Relaxed surfaces of S5In2Mg2 (P3m1)

Miller indices refer to the conventional cell with roughly a = 3.8 Å, c = 15.6 Å. A slab's termination, or an adsorbate's site, needn't be the most stable one. Unless it was free, the lattice is the bulk crystal's, which may come from another functional.

A (0001) slab (2 In, 2 Mg and 5 S atoms), relaxed in r2SCAN+rVV10 with the first 4 atoms held:
9
Lattice="3.9068 0 0 -1.9534 3.3834 0 0 0 26.8572" pbc="T T F"
S 1.953 1.128 10.583
In 0 2.256 11.601
S 0 2.256 14.045
Mg 1.953 1.128 15.168
S 0 2.255 7.468
Mg 1.953 1.127 7.732
S 0 0 16.51
In -1.951 3.382 18.886
S 0.003 2.254 20.003

A (01-13) slab (16 In, 16 Mg and 40 S atoms), relaxed in r2SCAN+rVV10 with the first 20 atoms held:
72
Lattice="7.8136 0 0 -1.9534 18.2456 0 0 0 25.5295" pbc="T T F"
Mg 1.953 7.7 11.265
Mg 5.86 7.7 11.265
S 0 16.549 12.127
S 3.907 16.549 12.127
S 0 12.418 12.178
S 3.907 12.418 12.178
Mg 1.953 18.11 12.439
Mg 5.86 18.11 12.439
S 1.953 1.863 12.458
S 5.86 1.863 12.458
In 0 3.854 12.483
In 3.907 3.854 12.483
S 1.953 5.502 12.736
S 5.86 5.502 12.736
S 1.953 9.472 12.793
S 5.86 9.472 12.793
In 0 14.519 13.486
In 3.907 14.519 13.486
Mg 0 9.582 14.077
Mg 3.907 9.582 14.077
S 1.408 6.962 7.004
S 5.314 6.962 7.004
Mg -0.513 5.874 8.153
Mg 3.394 5.874 8.153
In 0.657 8.981 8.359
In 4.564 8.981 8.359
S 2.509 10.594 8.648
S 6.416 10.594 8.648
S 1.61 14.465 9.222
S 5.517 14.465 9.222
S -0.173 3.66 9.628
S 3.734 3.66 9.628
S 0.215 0.1 9.677
S 4.122 0.1 9.677
In 2.023 1.811 9.924
In 5.93 1.811 9.924
Mg -0.405 15.828 9.859
Mg 3.502 15.828 9.859
S -0.016 7.294 10.054
S 3.891 7.294 10.054
In 1.977 12.444 10.593
In 5.884 12.444 10.593
S 3.651 0.043 14.913
S 7.558 0.043 14.913
S 1.947 14.265 14.93
S 5.854 14.265 14.93
S 0.193 3.636 15.103
S 4.099 3.636 15.103
In 2.035 5.523 15.396
In 5.941 5.523 15.396
S 0.083 7.296 15.35
S 3.99 7.296 15.35
Mg 1.662 1.399 15.627
Mg 5.569 1.399 15.627
S -0.142 11.181 15.884
S 3.765 11.181 15.884
In 1.865 16.36 16.522
In 5.771 16.36 16.522
Mg 1.805 10.577 16.994
Mg 5.712 10.577 16.994
Mg -0.253 3.188 17.792
Mg 3.654 3.188 17.792
S 1.7 1.858 17.946
S 5.607 1.858 17.946
S 2.443 5.372 17.949
S 6.35 5.372 17.949
In -0.184 7.497 17.853
In 3.723 7.497 17.853
S -0.089 16.01 17.854
S 3.818 16.01 17.854
S 1.733 8.832 18.681
S 5.64 8.832 18.681
